Relaxed structures: P63/mmc Hf(0001) on P63/mmc Li3P(0001)

7 cells of Hf(0001) on 4 of Li3P(0001), with [41-50] along [11-20]; the film is strained by +0.2% and +0.2% in the plane and −0.1% along its normal. The learned potential PET-MAD placed the film on the substrate, for up to three pairs of terminations. DFT then relaxed up to 6 Å on each side of the interface, with the rest of the substrate held and the rest of the film rigid, and the same atoms of each slab alone.

The interface (Hf35Li72P24), relaxed in r2SCAN+rVV10:
131
Lattice="8.4421 0 0 -4.221 7.3111 0 0 0 48" pbc="T T F"
Li 2.112 1.22 7.35
Li 6.333 1.22 7.35
Li 0.001 4.876 7.35
Li 4.223 4.876 7.35
P -0.001 2.437 8.484
P 4.22 2.437 8.484
P -2.111 6.093 8.484
P 2.11 6.093 8.484
Li 0 0 8.597
Li 4.221 0 8.597
Li -2.111 3.655 8.597
Li 2.11 3.655 8.597
Li 2.109 1.218 9.773
Li 6.33 1.218 9.773
Li -0.002 4.874 9.773
Li 4.219 4.874 9.773
Li -0.002 2.437 11.009
Li 4.219 2.437 11.009
Li -2.113 6.093 11.009
Li 2.108 6.093 11.009
Li 0 0 12.247
Li 4.221 0 12.247
P 2.11 1.219 12.247
P 6.332 1.219 12.247
Li -2.111 3.656 12.247
Li 2.111 3.656 12.247
P 0 4.874 12.247
P 4.221 4.874 12.247
Li 0 2.437 13.498
Li 4.221 2.437 13.498
Li -2.111 6.093 13.498
Li 2.111 6.093 13.498
Li 2.11 1.219 14.763
Li 6.332 1.219 14.763
Li 0 4.874 14.763
Li 4.221 4.874 14.763
Li 0 0 16.014
Li 4.221 0 16.014
P 0 2.437 16.014
P 4.221 2.437 16.014
Li -2.111 3.656 16.014
Li 2.111 3.656 16.014
P -2.111 6.093 16.014
P 2.111 6.093 16.014
Li 2.11 1.219 17.265
Li 6.332 1.219 17.265
Li 0 4.874 17.265
Li 4.221 4.874 17.265
Li 0 2.437 18.53
Li 4.221 2.437 18.53
Li -2.111 6.093 18.53
Li 2.111 6.093 18.53
Li 0 0 19.781
Li 4.221 0 19.781
P 2.11 1.219 19.781
P 6.332 1.219 19.781
Li -2.111 3.656 19.781
Li 2.111 3.656 19.781
P 0 4.874 19.781
P 4.221 4.874 19.781
Li 0 2.437 21.032
Li 4.221 2.437 21.032
Li -2.111 6.093 21.032
Li 2.111 6.093 21.032
Li 2.11 1.219 22.297
Li 6.332 1.219 22.297
Li 0 4.874 22.297
Li 4.221 4.874 22.297
Li 8.435 0.002 23.531
Li -2.094 3.665 23.527
P -2.101 6.094 23.545
P 2.103 6.088 23.545
Li 0.001 7.306 23.541
P -0.001 2.446 23.561
P 4.22 2.44 23.552
Li 2.105 3.666 23.555
Li 2.197 1.27 24.736
Li 6.189 1.308 24.81
Li 4.285 4.734 24.786
Li 0.032 4.894 24.848
Li -2.546 6.404 25.947
Li 2.607 6.358 25.917
Li 0.041 1.872 25.96
Li 4.07 2.404 26.13
P 2.037 1.195 27.296
Li -1.936 3.768 27.258
P 4.288 4.919 27.319
P 6.37 1.161 27.361
Li 4.193 0.13 27.878
Li 4.207 7.306 27.953
Li 2.295 3.482 28.06
Li 2.118 5.951 28.253
Li -2.186 6.11 28.343
Li -0.044 2.413 28.362
Li 4.743 2.678 28.467
P -0.087 4.868 28.655
Hf 6.431 0.517 30.406
Hf 4.375 5.36 30.392
Hf -1.492 3.489 30.649
Hf 1.017 1.189 30.701
Hf 1.582 4.501 30.762
Hf -0.834 6.614 30.757
Hf 3.915 2.353 30.985
Hf 0.325 3.095 33.079
Hf -2.132 5.178 33.073
Hf 0.937 6.298 33.096
Hf 3.917 7.213 33.077
Hf 2.694 0.946 33.226
Hf 5.845 2.032 33.153
Hf 3.343 4.177 33.198
Hf 6.354 0.293 35.655
Hf 0.927 1.338 35.655
Hf 3.942 2.382 35.655
Hf -1.485 3.426 35.655
Hf 1.53 4.471 35.655
Hf 4.545 5.515 35.655
Hf -0.882 6.56 35.655
Hf 2.738 0.987 38.215
Hf 5.753 2.031 38.215
Hf 0.326 3.076 38.215
Hf 3.341 4.12 38.215
Hf -2.086 5.165 38.215
Hf 0.929 6.209 38.215
Hf 3.944 7.253 38.215
Hf 6.357 0.29 40.633
Hf 0.93 1.334 40.633
Hf 3.945 2.378 40.633
Hf -1.482 3.423 40.633
Hf 1.533 4.467 40.633
Hf 4.548 5.512 40.633
Hf -0.879 6.556 40.633

The strained slab of P63/mmc Hf(0001) alone (Hf35), relaxed in r2SCAN+rVV10:
35
Lattice="8.4421 0 0 -4.221 7.3111 0 0 0 23.04" pbc="T T F"
Hf 6.408 0.288 6.593
Hf 0.981 1.332 6.594
Hf 3.996 2.377 6.593
Hf -1.431 3.421 6.593
Hf 1.584 4.466 6.594
Hf 4.599 5.51 6.594
Hf -0.828 6.554 6.593
Hf 2.763 0.981 8.957
Hf 5.778 2.025 8.957
Hf 0.351 3.07 8.957
Hf 3.367 4.114 8.957
Hf -2.061 5.159 8.957
Hf 0.954 6.203 8.957
Hf 3.969 7.247 8.957
Hf 6.376 0.304 11.519
Hf 0.949 1.349 11.519
Hf 3.964 2.393 11.519
Hf -1.463 3.438 11.519
Hf 1.552 4.482 11.519
Hf 4.567 5.527 11.519
Hf -0.86 6.571 11.519
Hf 2.76 0.998 14.079
Hf 5.775 2.042 14.079
Hf 0.348 3.087 14.079
Hf 3.363 4.131 14.079
Hf -2.064 5.176 14.079
Hf 0.951 6.22 14.079
Hf 3.966 7.265 14.079
Hf 6.379 0.301 16.497
Hf 0.952 1.345 16.497
Hf 3.967 2.39 16.497
Hf -1.46 3.434 16.497
Hf 1.555 4.479 16.497
Hf 4.57 5.523 16.497
Hf -0.857 6.568 16.497
